Relaxed structures from a DFT study of an extra F atom in amorphous Ta36Si14N50

They can include metastable forms, forms that only their symmetry keeps from distorting, and reference structures, such as a clean host or a free molecule. Many lattices were held, and may come from another functional. Learned potentials proposed many of the starting structures, and made any amorphous part.

A cell of the glass with one added F atom (1 F, 56 N, 16 Si and 40 Ta atoms), relaxed in r2SCAN:
113
Lattice="11.0577 0.0484 -0.0249 0.0486 11.1863 -0.1734 -0.0242 -0.1724 11.2624" pbc="T T T"
N 4.212 6.01 0.05
Si 7.659 10.647 0
N 7.994 6.05 0.148
N 10.21 1.589 0.163
N 1.917 1.358 0.28
Ta 10.244 10.553 0.342
Ta 5.982 1.568 0.385
N 1.797 4.142 0.377
Ta 9.717 7.322 0.454
N 3.682 8.72 0.508
F 0.714 7.462 0.6
N 7.316 3.116 0.849
N 1.188 9.913 0.906
N 4.332 2.743 1.148
Si 2.578 2.779 1.103
Ta 5.287 10.107 1.139
Si 8.068 4.646 1.162
N 9.693 4.029 1.543
N 6.246 8.21 1.509
Ta 4.581 7.155 1.648
Ta 8.909 1.877 1.903
N 9.933 9.022 1.935
N 3.471 10.97 1.883
Ta 5.311 4.213 2.175
Ta 7.848 9.161 2.226
Ta 2.549 8.923 2.259
Ta 1.429 0.369 2.507
N 7.115 5.213 2.516
Si 6.772 0.497 2.649
N 9.863 6.479 2.648
N 4.008 5.491 2.748
N 2.354 2.291 2.76
Si 10.211 10.759 2.804
Ta 4.403 1.325 3.013
Si 10.322 4.855 2.975
N 1.298 7.593 3.016
N 10.661 1.607 3.109
Si 10.693 7.92 3.105
N 0.695 4.419 3.827
N 8.112 2.53 3.872
N 5.189 3.322 3.904
Ta 2.765 6.558 3.907
N 7.874 8.058 3.856
Ta 7.966 6.095 4.021
Si 4.12 8.739 4.19
Ta 0.983 2.464 4.337
N 1.803 0.452 4.562
N 10.408 8.688 4.608
Ta 9.27 1.047 4.745
Si 8.912 3.796 4.827
N 4.567 0.868 5.044
Ta 6.432 2.005 5.179
Si 5.006 4.453 5.195
N 6.296 5.697 5.157
Ta 0.418 10.369 5.166
N 7.36 0.064 5.298
Ta 8.44 9.392 5.368
N 3.742 5.504 5.524
N 10.227 2.835 5.604
N 1.405 6.522 5.582
Ta 5.512 10.498 5.863
Ta 0.546 4.537 6.041
N 6.562 8.672 5.992
Ta 5.248 7.212 6.076
N 1.81 2.727 6.226
N 9.733 11.008 6.17
Ta 10.943 7.751 6.327
Ta 2.683 0.874 6.369
N 5.371 3.411 6.52
Ta 7.285 4.503 6.738
Si 2.679 6.154 6.685
N 7.87 2.58 7.012
Si 9.53 5.676 6.99
N 1.308 10.878 7.04
N 9.178 8.46 7.08
N 3.985 10.494 7.128
Ta 7.933 0.591 7.396
N 3.554 7.454 7.363
Ta 2.507 9.19 7.541
N 1.828 5.046 7.618
Ta 9.754 3.108 7.88
Ta 7.363 8.756 7.966
Ta 10.47 10.158 7.955
N 6.475 10.603 7.97
N 3.575 1.78 8.121
N 0.666 8.189 8.136
Ta 1.993 3.157 8.282
Si 6.269 6.427 8.371
Ta 5.122 3.361 8.547
N 9.382 0.83 8.715
Ta 0.357 5.926 8.837
Ta 4.854 0.414 8.942
N 6.534 4.756 8.909
N 0.499 2.332 9.311
Ta 8.553 5.395 9.331
N 5.692 7.828 9.313
N 3.508 4.052 9.42
N 2.795 9.256 9.448
N 6.123 1.908 9.507
N 0.513 10.599 9.846
N 8.947 3.467 9.864
N 2.07 6.5 9.95
Si 9.127 8.821 9.888
Ta 3.844 7.541 10.075
Ta 0.881 8.49 10.165
Ta 8.351 1.645 10.343
Si 0.525 1.057 10.452
N 10.387 5.621 10.525
Si 2.789 5.034 10.654
N 4.638 -0.074 10.825
Ta 10.86 3.754 10.786
Ta 7.08 7.657 10.874
Ta 2.718 10.471 11.085

A cell of the glass with one added F atom (1 F, 56 N, 16 Si and 40 Ta atoms), relaxed in r2SCAN:
113
Lattice="10.7636 0.2143 0.0063 0.2083 11.085 0.1058 0.0055 0.1071 11.3319" pbc="T T T"
N 4.609 3.762 0.14
N 2.952 5.92 0.076
N 0.172 1.385 0.217
Ta 1.281 4.886 0.24
N 0.529 8.523 0.221
Si 8.17 5.629 0.323
Ta 2.2 1.883 0.447
N 5.497 1.007 0.517
Ta 4.478 7.202 0.46
N 2.5 10.705 0.612
N 9.185 10.423 0.824
Ta 9.222 8.294 0.92
Ta 0.487 10.438 0.913
Si 8.236 2.241 1.509
N 1.315 3.399 1.628
Si 10.011 5.975 1.736
Si 4.625 4.246 1.779
N 5.307 5.818 1.876
N 3.042 8.022 1.861
Ta 6.205 9.005 1.87
N 3.403 1.643 2.081
N 4.593 10.194 2.147
Ta 1.053 7.57 2.154
Si 2.878 9.796 2.157
Ta 10.602 2.28 2.399
Ta 5.421 0.799 2.5
Ta 7.16 6.471 2.511
N 8.076 8.602 2.68
N 5.524 3.129 2.803
Si 7.183 3.724 2.825
Ta 8.868 10.911 2.815
N 3.41 4.71 3.011
Ta 3.945 6.753 3.218
Si 2.343 1.12 3.349
Ta 1.254 4.712 3.258
Ta 0.885 10.277 3.8
N 10.108 0.999 3.948
N 5.787 7.73 3.895
Ta 9.575 7.762 3.893
N 7.124 0.524 4.081
N 10.318 3.79 4.057
N 2.06 2.707 4.181
Ta 4.053 3.188 4.311
N 8.418 6.078 4.252
N 4.267 1.023 4.47
Si 8.711 4.345 4.526
Ta 7.204 9.412 4.54
N 9.464 9.757 4.559
Ta 8.641 1.811 4.997
Ta 1.506 7.349 5.102
F 6.037 2.69 5.248
N 1.595 5.204 5.239
N 3.604 7.039 5.242
N 1.92 9.438 5.383
Si 5.058 7.933 5.519
Ta 0.963 3.274 5.727
N 5.305 9.69 5.66
Ta 5.929 0.551 5.794
N 10.353 7.436 5.803
Ta 3.286 10.918 5.849
N 4.23 4.147 5.953
Ta 8.712 6.198 6.413
N 1.883 1.305 6.488
N 10.103 2.316 6.537
Ta 9.485 9.255 6.506
N 7.018 4.945 6.592
Ta 2.954 5.587 6.784
N 7.465 1.706 6.935
Ta 5.777 3.548 7.198
N 5.431 7.404 7.154
Si 1.543 9.201 7.242
Si 0.385 0.942 7.273
N 4.386 0.982 7.294
Ta 8.636 3.668 7.338
N 10.207 5.118 7.26
Ta 6.804 9.07 7.261
N 10.952 10.593 7.354
N 2.03 3.772 7.495
N 3.2 9.631 7.524
Ta 0.394 6.873 7.821
N 8.442 10.145 8.052
Si 7.805 0.667 8.325
Ta 2.886 2.043 8.331
Ta 6.533 6.089 8.297
Si 5.412 10.906 8.5
N 2.9 6.587 8.577
Si 8.597 7.49 8.614
Ta 4.324 8.506 8.686
N 0.864 1.485 8.835
N 4.408 3.365 8.758
Ta 0.592 4.223 8.832
N 1.071 8.65 8.869
N 7.027 3.921 8.981
N 6.378 0.807 9.306
Ta 10.15 9.808 9.394
N 9.652 3.406 9.475
N 9.062 0.724 9.569
Ta 3.96 5.176 9.752
N 0.531 5.971 9.822
Si 10.315 1.836 9.955
N 5.429 6.565 10.026
N 8.911 8.475 10.143
N 3.573 1.362 10.175
Ta 5.483 2.556 10.343
N 1.968 3.571 10.291
Si 8.174 3.848 10.283
Ta 1.819 7.566 10.395
Ta 6.985 7.851 10.6
N 3.584 8.744 10.551
Ta 4.372 10.691 11.102
N 7.563 2.521 11.203
N 6.27 9.755 11.173
Ta 7.288 0.272 11.253

A cell of the glass after its guest was taken out (56 N, 16 Si and 40 Ta atoms), relaxed in r2SCAN:
112
Lattice="10.7636 0.2143 0.0063 0.2083 11.085 0.1058 0.0055 0.1071 11.3319" pbc="T T T"
N 2.944 5.918 0.093
N 0.177 1.377 0.215
N 4.616 3.747 0.166
Ta 1.276 4.877 0.247
N 0.532 8.508 0.229
Si 8.194 5.628 0.307
Ta 2.205 1.877 0.445
N 5.502 1.002 0.517
Ta 4.479 7.189 0.456
N 2.49 10.691 0.604
Ta 9.221 8.285 0.915
Ta 0.476 10.428 0.915
N 9.175 10.42 0.855
Si 8.241 2.261 1.497
N 1.312 3.392 1.632
Si 10.01 5.97 1.735
Si 4.643 4.229 1.815
N 5.331 5.804 1.878
N 3.04 8.011 1.879
Ta 6.192 8.983 1.874
N 3.401 1.633 2.075
N 4.582 10.181 2.127
Ta 1.058 7.559 2.157
Si 2.867 9.791 2.154
Ta 10.593 2.281 2.401
Ta 5.425 0.776 2.496
Ta 7.209 6.407 2.506
N 8.057 8.544 2.677
Ta 8.852 10.976 2.829
N 5.543 3.098 2.854
Si 7.211 3.641 2.929
N 3.434 4.696 3.036
Ta 3.958 6.734 3.216
Si 2.337 1.122 3.345
Ta 1.293 4.71 3.259
Ta 0.864 10.294 3.809
N 5.781 7.734 3.886
Ta 9.568 7.773 3.896
N 10.088 1.015 3.962
N 10.332 3.809 4.046
N 7.085 0.56 4.056
N 2.075 2.698 4.186
N 8.424 6.095 4.271
Ta 4.115 3.103 4.357
N 4.26 1.013 4.47
Ta 7.193 9.432 4.526
N 9.448 9.772 4.54
Si 8.764 4.393 4.576
Ta 8.573 1.869 4.974
Ta 1.504 7.33 5.094
N 3.6 7.043 5.237
N 1.609 5.2 5.257
N 1.906 9.435 5.382
Si 5.05 7.95 5.503
N 5.299 9.71 5.645
Ta 0.989 3.26 5.723
Ta 5.91 0.661 5.789
N 10.354 7.448 5.807
N 4.281 4.157 5.934
Ta 3.3 10.898 5.861
Ta 8.701 6.219 6.422
N 1.887 1.299 6.483
N 10.1 2.33 6.523
Ta 9.454 9.27 6.494
N 7.012 4.904 6.568
Ta 3.012 5.588 6.782
N 7.415 1.789 6.926
Ta 5.779 3.452 7.116
N 5.425 7.404 7.139
Ta 6.791 9.087 7.248
Si 1.535 9.202 7.236
Si 0.381 0.949 7.259
N 4.362 0.972 7.312
Ta 8.651 3.694 7.331
N 10.199 5.162 7.31
N 10.943 10.596 7.334
N 2.041 3.776 7.491
N 3.193 9.614 7.527
Ta 0.38 6.872 7.824
N 8.429 10.191 8.023
Si 7.788 0.707 8.319
Ta 2.892 2.045 8.341
Ta 6.515 6.064 8.277
Si 5.413 10.904 8.499
N 2.892 6.584 8.571
Si 8.568 7.505 8.606
N 4.437 3.358 8.735
Ta 4.321 8.494 8.686
N 0.862 1.484 8.827
Ta 0.598 4.225 8.833
N 1.057 8.661 8.868
N 7.043 3.937 8.977
N 6.369 0.814 9.31
Ta 10.129 9.828 9.361
N 9.672 3.409 9.484
N 9.054 0.736 9.568
Ta 3.943 5.163 9.761
N 0.534 5.97 9.827
Si 10.32 1.835 9.954
N 5.434 6.54 10.02
N 8.896 8.499 10.129
N 3.575 1.361 10.182
Ta 5.493 2.57 10.345
N 1.996 3.577 10.289
Si 8.184 3.849 10.273
Ta 1.817 7.561 10.378
Ta 6.981 7.846 10.594
N 3.592 8.729 10.555
Ta 4.37 10.691 11.116
N 7.559 2.533 11.201
N 6.268 9.744 11.177
Ta 7.284 0.267 11.259

A cell of the glass after its guest was taken out (56 N, 16 Si and 40 Ta atoms), relaxed in r2SCAN:
112
Lattice="10.7636 0.2143 0.0063 0.2083 11.085 0.1058 0.0055 0.1071 11.3319" pbc="T T T"
N 2.921 5.918 0.079
N 0.293 1.323 0.224
N 4.573 3.741 0.193
Si 8.201 5.695 0.244
N 0.617 8.512 0.211
Ta 1.208 4.923 0.257
N 5.468 1.008 0.518
Ta 2.269 1.875 0.492
Ta 4.565 7.144 0.499
N 2.635 10.704 0.711
Ta 9.29 8.28 0.883
Ta 0.566 10.389 0.944
N 9.235 10.381 0.892
Si 8.177 2.29 1.567
N 1.288 3.371 1.61
Ta 6.259 9.008 1.741
Si 4.608 4.245 1.83
N 5.302 5.813 1.925
Si 9.931 5.938 1.857
N 3.181 8.024 1.974
Ta 1.08 7.561 2.143
N 3.372 1.689 2.23
Si 3.017 9.8 2.238
Ta 10.591 2.178 2.348
N 4.755 10.23 2.345
Ta 5.421 0.912 2.516
Ta 7.237 6.405 2.506
N 8.04 8.492 2.631
Ta 8.903 10.92 2.835
N 5.451 3.146 2.916
N 3.332 4.71 2.977
Si 7.139 3.605 3.096
Ta 1.18 4.679 3.258
Ta 3.922 6.702 3.305
Si 2.188 1.17 3.403
N 10.054 3.543 3.805
Ta 0.903 10.229 3.798
N 5.736 7.736 3.902
Ta 9.602 7.757 3.878
N 7.113 0.472 4.018
N 10.129 0.927 3.967
Si 8.937 4.862 3.998
N 1.838 2.708 4.292
Ta 3.789 3.165 4.324
N 8.078 6.37 4.431
N 4.377 1.143 4.545
Ta 7.175 9.363 4.51
N 9.432 9.705 4.511
Ta 8.661 2.047 4.792
Ta 1.525 7.388 5.091
N 1.625 5.255 5.189
N 3.598 7.003 5.306
N 1.972 9.426 5.383
Si 5.044 7.923 5.545
Ta 5.993 0.624 5.744
Ta 0.29 3.72 5.703
N 5.332 9.673 5.656
N 10.361 7.408 5.801
Ta 3.383 10.89 5.836
N 4.299 4.085 5.921
N 7.179 2.123 6.391
Ta 8.733 6.098 6.352
N 10.021 2.204 6.466
Ta 9.465 9.298 6.498
N 1.993 1.024 6.615
N 7.116 4.853 6.678
Ta 2.85 5.425 6.776
Si 0.396 0.923 7.198
Ta 5.72 3.524 7.224
N 5.52 7.412 7.154
Ta 6.857 9.138 7.24
Si 1.599 9.176 7.223
N 4.467 0.998 7.301
N 10.135 4.949 7.282
N 0.235 10.331 7.34
N 1.951 3.637 7.377
Ta 8.521 3.392 7.52
N 3.263 9.524 7.527
Ta 0.397 6.825 7.797
N 8.481 10.388 7.947
Ta 2.881 1.969 8.275
Ta 6.557 6.078 8.289
Si 8.017 0.915 8.473
Si 8.625 7.527 8.52
Si 5.515 10.945 8.495
N 2.962 6.532 8.559
Ta 4.38 8.466 8.682
N 0.811 1.515 8.784
N 4.335 3.399 8.754
Ta 0.662 4.126 8.832
N 1.05 8.546 8.819
N 6.947 3.839 9.07
N 6.446 0.898 9.282
Ta 10.172 9.824 9.311
N 9.653 3.379 9.546
N 9.122 0.643 9.828
Ta 3.962 5.191 9.785
N 0.531 5.923 9.806
Si 10.358 1.826 10.007
N 5.456 6.6 10.014
N 8.954 8.505 10.073
N 3.55 1.36 10.158
N 1.929 3.577 10.332
Si 8.165 3.85 10.334
Ta 5.455 2.558 10.35
Ta 1.892 7.568 10.368
Ta 7.021 7.909 10.541
N 3.615 8.729 10.565
Ta 4.412 10.673 11.014
N 6.353 9.842 11.118
Ta 7.366 0.33 11.292
N 7.517 2.555 11.265

A cell of the glass after its guest was taken out (56 N, 16 Si and 40 Ta atoms), relaxed in r2SCAN:
112
Lattice="10.7636 0.2143 0.0063 0.2083 11.085 0.1058 0.0055 0.1071 11.3319" pbc="T T T"
N 2.971 5.89 0.061
N 0.595 8.496 0.145
N 0.199 1.348 0.24
N 4.63 3.737 0.162
Ta 1.289 4.87 0.215
Si 8.262 5.661 0.287
N 5.5 1.005 0.526
Ta 2.217 1.84 0.5
Ta 4.554 7.159 0.497
N 2.585 10.7 0.709
N 9.242 10.401 0.828
Ta 9.265 8.281 0.917
Ta 0.556 10.397 0.957
Si 8.183 2.221 1.557
N 1.288 3.367 1.615
Si 4.62 4.241 1.803
Si 10.045 5.989 1.78
Ta 6.254 9.007 1.777
N 5.332 5.798 1.893
N 3.152 7.989 1.912
N 3.358 1.66 2.232
Ta 1.084 7.627 2.171
Si 2.961 9.771 2.243
N 4.687 10.207 2.266
Ta 10.569 2.233 2.413
Ta 7.236 6.446 2.491
Ta 5.419 0.871 2.55
N 8.071 8.561 2.669
Ta 8.886 10.841 2.807
N 5.448 3.114 2.872
N 3.349 4.707 2.947
Si 7.112 3.629 2.955
Ta 1.207 4.689 3.222
Ta 3.943 6.688 3.268
Si 2.157 1.162 3.393
Ta 0.894 10.23 3.831
N 10.071 0.925 3.939
N 10.087 3.728 3.883
N 5.777 7.658 3.922
Ta 9.615 7.801 3.918
N 7.081 0.417 4.075
N 1.84 2.724 4.28
Ta 3.821 3.113 4.301
N 8.376 6.174 4.298
Si 8.633 4.467 4.513
Ta 7.12 9.319 4.487
N 4.436 1.156 4.584
N 9.357 9.718 4.573
Ta 8.585 1.923 4.878
Ta 1.561 7.375 5.035
N 1.559 5.295 5.203
N 3.605 6.988 5.283
N 1.852 9.434 5.512
Si 5.056 7.877 5.556
N 5.283 9.647 5.621
Ta 0.406 3.697 5.73
Ta 3.411 10.897 5.838
Ta 6.085 0.512 5.913
N 4.289 4.113 5.859
N 10.462 7.56 5.878
N 7.011 2.313 6.365
Ta 8.794 6.245 6.409
N 10.005 2.208 6.484
Ta 9.353 9.424 6.539
N 1.961 0.981 6.64
N 7.125 5.004 6.641
Ta 2.863 5.474 6.806
N 8.135 10.995 7.121
Si 0.367 0.932 7.249
Ta 5.71 3.668 7.167
N 5.467 7.395 7.185
Ta 6.823 9.083 7.221
N 4.448 0.888 7.305
N 10.169 5.03 7.31
Si 1.6 9.307 7.29
Ta 8.525 3.474 7.432
N 2.009 3.602 7.36
N 10.919 10.559 7.541
N 3.268 9.552 7.571
Ta 0.458 6.67 7.829
Si 7.986 1.059 8.336
Ta 2.915 1.932 8.275
Ta 6.602 6.139 8.313
Si 8.628 7.712 8.539
N 2.992 6.535 8.584
Si 5.461 10.877 8.585
N 4.39 3.342 8.726
Ta 4.364 8.441 8.705
N 1.062 8.453 8.729
N 0.818 1.566 8.804
Ta 0.678 4.032 8.818
N 6.987 3.929 9.045
N 6.469 0.856 9.238
N 9.652 3.349 9.507
N 9.114 0.54 9.629
Ta 10.404 9.772 9.665
Ta 4.029 5.154 9.774
N 0.572 5.866 9.802
Si 10.315 1.772 9.988
N 5.489 6.562 10.045
N 8.941 8.585 10.134
N 3.554 1.341 10.182
Ta 5.477 2.532 10.341
N 1.979 3.533 10.325
Si 8.186 3.843 10.309
Ta 1.918 7.499 10.316
Ta 7.028 7.88 10.597
N 3.595 8.716 10.563
N 6.333 9.821 11.133
Ta 4.409 10.674 11.091
Ta 7.372 0.284 11.222
N 7.577 2.504 11.222

A cell of the glass with one added F atom (1 F, 56 N, 16 Si and 40 Ta atoms), relaxed in r2SCAN:
113
Lattice="10.7636 0.2143 0.0063 0.2083 11.085 0.1058 0.0055 0.1071 11.3319" pbc="T T T"
N 4.571 3.73 0.122
N 0.583 8.519 0.122
Ta 1.3 4.84 0.189
Si 8.232 5.681 0.248
N 0.204 1.36 0.292
Ta 4.53 7.219 0.441
N 5.492 1.001 0.546
Ta 2.219 1.883 0.508
N 2.57 10.72 0.702
Ta 9.241 8.282 0.926
N 9.224 10.404 0.873
Ta 0.541 10.406 0.976
Si 8.151 2.223 1.624
N 1.225 3.422 1.641
Si 4.565 4.261 1.742
Si 10.051 5.946 1.714
N 5.288 5.814 1.827
N 3.111 8.038 1.922
Ta 6.183 9.012 1.85
Ta 1.032 7.633 2.123
Si 2.944 9.803 2.237
N 3.342 1.692 2.265
N 4.665 10.248 2.276
Ta 10.609 2.178 2.442
Ta 7.21 6.421 2.456
Ta 5.454 0.902 2.593
N 5.395 3.106 2.736
N 8.073 8.639 2.676
Si 6.987 3.806 2.845
Ta 8.869 10.843 2.853
N 3.384 4.727 2.954
Ta 1.325 4.842 3.216
Ta 3.979 6.749 3.209
Si 2.146 1.138 3.391
Si 9.519 5.008 3.837
Ta 0.893 10.226 3.844
N 9.527 3.309 3.932
N 5.779 7.711 3.875
Ta 9.619 7.861 3.904
N 10.047 0.873 3.992
N 7.108 0.457 4.137
N 1.741 2.722 4.229
Ta 3.756 3.105 4.239
N 8.318 6.18 4.262
F 7.12 3.379 4.483
Ta 7.139 9.355 4.497
N 4.463 1.165 4.588
N 9.364 9.731 4.607
Ta 8.666 1.915 5.046
Ta 1.573 7.384 5.045
N 1.617 5.283 5.231
N 3.63 6.997 5.243
Si 5.06 7.902 5.531
N 1.884 9.432 5.499
Ta 0.271 3.719 5.583
N 5.296 9.66 5.633
N 4.323 4.085 5.826
Ta 3.434 10.921 5.842
N 10.456 7.528 5.852
Ta 6.11 0.518 5.977
Ta 8.777 6.147 6.303
N 7.092 2.203 6.635
N 10.04 2.166 6.553
Ta 9.366 9.381 6.56
N 1.979 0.989 6.66
N 7.214 4.923 6.744
Ta 2.904 5.46 6.778
Ta 5.677 3.627 7.163
N 5.459 7.381 7.159
Ta 6.817 9.067 7.245
N 8.173 10.928 7.18
Si 0.402 0.897 7.291
N 4.455 0.904 7.323
N 10.123 4.978 7.282
Si 1.618 9.28 7.282
N 2.035 3.629 7.385
N 10.937 10.532 7.527
Ta 8.554 3.43 7.587
N 3.282 9.551 7.566
Ta 0.427 6.677 7.807
Ta 2.897 1.949 8.293
Ta 6.564 6.125 8.286
Si 7.981 1.013 8.373
Si 8.627 7.649 8.505
N 2.988 6.512 8.565
Si 5.454 10.873 8.602
N 4.427 3.337 8.729
N 1.07 8.439 8.719
Ta 4.356 8.429 8.7
N 0.832 1.524 8.845
Ta 0.656 4.038 8.775
N 6.998 3.907 9.111
N 6.472 0.828 9.28
N 9.663 3.333 9.579
N 9.121 0.529 9.674
Ta 10.407 9.758 9.673
Ta 4.035 5.154 9.757
N 0.558 5.851 9.768
Si 10.329 1.754 10.03
N 5.492 6.533 10.043
N 8.918 8.609 10.113
N 3.576 1.345 10.185
N 1.978 3.501 10.306
Ta 1.88 7.474 10.317
Ta 5.49 2.518 10.367
Si 8.192 3.818 10.379
N 3.566 8.728 10.545
Ta 7.025 7.877 10.568
Ta 4.406 10.697 11.109
N 6.318 9.801 11.177
Ta 7.359 0.266 11.261
N 7.564 2.495 11.292
N 2.98 6.015 11.385

A cell of the glass after its guest was taken out (56 N, 16 Si and 40 Ta atoms), relaxed in r2SCAN:
112
Lattice="10.7636 0.2143 0.0063 0.2083 11.085 0.1058 0.0055 0.1071 11.3319" pbc="T T T"
N 2.96 5.892 0.097
N 0.594 8.495 0.116
N 4.623 3.723 0.178
Ta 1.286 4.835 0.179
N 0.205 1.346 0.259
Si 8.237 5.672 0.285
N 5.5 0.99 0.543
Ta 2.208 1.875 0.514
Ta 4.523 7.168 0.468
N 2.577 10.703 0.702
N 9.237 10.381 0.838
Ta 9.261 8.277 0.913
Ta 0.557 10.386 0.958
Si 8.093 2.224 1.61
N 1.197 3.418 1.641
Si 10.055 5.962 1.748
Si 4.668 4.223 1.815
Ta 6.229 8.983 1.801
N 5.357 5.788 1.891
N 3.14 8.027 1.928
Ta 1.066 7.628 2.135
N 3.337 1.684 2.243
Si 2.968 9.794 2.247
N 4.693 10.226 2.25
Ta 10.559 2.153 2.405
Ta 7.227 6.406 2.519
Ta 5.463 0.902 2.578
N 8.08 8.594 2.667
Ta 8.859 10.816 2.815
N 5.422 3.062 2.872
N 3.413 4.702 2.965
Si 7.101 3.543 3.238
Ta 1.341 4.84 3.21
Ta 3.979 6.718 3.227
Si 2.132 1.16 3.375
Si 9.468 5.019 3.835
Ta 0.882 10.232 3.839
N 10.018 0.871 3.946
N 9.641 3.334 3.931
N 5.792 7.685 3.892
Ta 9.645 7.872 3.907
N 7.083 0.404 4.096
N 1.766 2.732 4.237
Ta 3.768 3.098 4.287
N 8.325 6.244 4.305
Ta 7.131 9.33 4.49
N 4.443 1.146 4.588
N 9.368 9.737 4.592
Ta 8.553 1.926 4.903
Ta 1.583 7.389 5.04
N 1.615 5.302 5.243
N 3.624 7.017 5.246
Si 5.062 7.9 5.537
N 1.86 9.444 5.517
Ta 0.294 3.736 5.555
N 5.285 9.654 5.628
N 4.327 4.118 5.842
Ta 3.411 10.931 5.839
Ta 6.083 0.501 5.944
N 10.466 7.578 5.875
Ta 8.786 6.159 6.319
N 7.046 2.306 6.42
N 9.994 2.222 6.491
N 1.956 1 6.649
Ta 9.341 9.423 6.553
N 7.211 4.954 6.728
Ta 2.901 5.466 6.802
Si 0.357 0.955 7.247
Ta 5.688 3.654 7.167
N 5.44 7.383 7.171
Ta 6.805 9.073 7.236
N 8.129 10.966 7.163
N 4.448 0.906 7.315
N 10.126 4.975 7.275
Si 1.602 9.34 7.291
N 2.055 3.632 7.384
Ta 8.528 3.431 7.539
N 10.913 10.575 7.536
N 3.273 9.575 7.576
Ta 0.424 6.676 7.822
Ta 2.897 1.951 8.288
Ta 6.555 6.144 8.302
Si 7.984 1.023 8.375
Si 8.623 7.667 8.501
N 2.986 6.516 8.589
Si 5.45 10.88 8.595
N 4.428 3.33 8.743
N 1.068 8.451 8.697
Ta 4.347 8.453 8.701
N 0.808 1.575 8.809
Ta 0.656 4.035 8.759
N 7.003 3.918 9.077
N 6.463 0.837 9.266
N 9.645 3.343 9.555
N 9.118 0.526 9.662
Ta 10.403 9.757 9.659
Ta 4.007 5.139 9.793
N 0.548 5.852 9.766
Si 10.317 1.767 10.008
N 5.49 6.519 10.06
N 8.925 8.58 10.111
N 3.562 1.341 10.191
N 2.001 3.521 10.304
Ta 1.904 7.46 10.295
Ta 5.483 2.524 10.369
Si 8.181 3.829 10.361
Ta 7.025 7.869 10.59
N 3.594 8.711 10.56
Ta 4.408 10.697 11.116
Ta 7.37 0.269 11.245
N 6.329 9.806 11.152
N 7.552 2.499 11.263

A cell of the glass with one added F atom (1 F, 56 N, 16 Si and 40 Ta atoms), relaxed in r2SCAN:
113
Lattice="10.9999 0.1486 -0.1137 0.1466 11.0751 -0.1838 -0.1111 -0.1854 11.3589" pbc="T T T"
N 8.384 6.025 -0.073
Si 10.178 2.527 0.05
N 5.048 2.146 0.179
N 9.579 9.679 0.246
N 7.597 0.651 0.298
N 0.876 2.604 0.333
Si 2.112 3.827 0.308
N 4.56 5.171 0.311
N 1.479 5.413 0.328
Ta 0.516 8.804 0.522
Ta 5.832 9.103 0.678
Ta 8.652 7.856 0.777
N 2.81 0.529 0.998
Si 6.277 1.317 1.095
Ta 8.235 4.244 1.112
Ta 3.488 6.893 1.07
Ta 9.537 0.348 1.539
N 4.072 8.739 1.507
N 9.396 2.477 1.582
Ta 5.034 3.931 1.717
N 1.688 7.732 1.774
N 5.645 11.074 1.826
N 2.94 3.466 1.86
N 6.646 5.312 1.877
N 9.75 4.926 2.028
N 6.763 2.689 2.087
Ta 0.308 6.064 2.058
N 7.293 8.874 2.065
N 9.926 7.667 2.316
Ta 1.618 1.981 2.401
Ta 3.722 10.441 2.429
Si 0.578 10.447 2.826
N 8.12 0.417 2.976
Ta 6.911 7.014 2.97
Ta 10.353 3.385 3.225
N 1.899 0.23 3.419
Si 4.47 5.949 3.367
Si 7.385 1.961 3.591
Ta 6.668 10.313 3.561
Ta 2.206 7.21 3.805
Ta 2.525 4.257 3.886
N 2.994 9.076 3.998
N 5.97 8.485 4.19
N 4.636 10.924 4.227
Ta 9.993 7.94 4.323
N 0.127 9.532 4.26
N 1.118 2.648 4.355
Ta 9.373 0.059 4.539
N 8.904 2.385 4.451
N 3.835 2.505 4.597
Si 0.247 5.54 4.597
N 8.118 6.734 4.599
N 8.447 9.575 4.743
Ta 2.771 0.841 5.273
Ta 5.599 1.432 5.293
Si 6.095 4.181 5.393
Ta 4.428 9.009 5.449
Ta 1.468 9.179 5.747
F 0.88 0.247 5.808
Ta 4.077 6.082 5.793
Ta 7.348 8.161 5.865
N 2.71 7.615 6.016
Si 8.749 2.412 6.25
Ta 9.194 5.704 6.236
N 6.043 10.406 6.193
Ta 0.839 3.566 6.258
N 2.591 4.789 6.342
N 9.599 0.851 6.515
Ta 3.947 3.295 6.532
N 7.344 4.599 6.541
N 5.488 7.382 6.572
N 3.208 10.384 6.626
N 9.834 3.733 6.667
N 2.239 2.119 6.795
Ta 1.324 6.373 7.013
Ta 7.789 11.052 7.009
Ta 9.794 8.443 7.334
N 8.032 7.053 7.49
N 0.517 9.567 7.51
Ta 6.57 2.756 7.732
N 10.465 6.591 7.691
Ta 4.744 0.411 7.831
Ta 6.269 5.888 7.808
Si 10.512 0.139 7.853
N 4.469 2.452 8.339
N 9.278 10.364 8.289
N 0.825 3.657 8.472
N 6.655 0.698 8.67
Ta 2.226 9.88 8.702
Ta 2.146 2.201 8.803
Ta 9.958 3.941 8.76
N 0.668 0.792 8.91
N 1.832 6.348 9.02
N 3.635 8.437 8.987
Si 5.091 9.375 9.171
N 4.756 5.789 9.264
Ta 8.981 6.418 9.319
N 3.029 0.514 9.661
Si 7.478 4.027 9.674
Si 3.391 6.881 9.717
Si 7.031 8.219 9.844
Ta 4.843 3.799 9.931
Si 0.622 5.85 10.207
Ta 8.478 10.486 10.182
N 2.897 3.337 10.258
N 1.318 9.302 10.324
N 9.066 3.429 10.546
N 5.04 10.248 10.691
N 10.52 7.184 10.79
N 10.019 0.704 10.887
Ta 1.068 0.253 11.055
Si 3.94 0.565 11.146
Ta 6.215 6.029 11.118
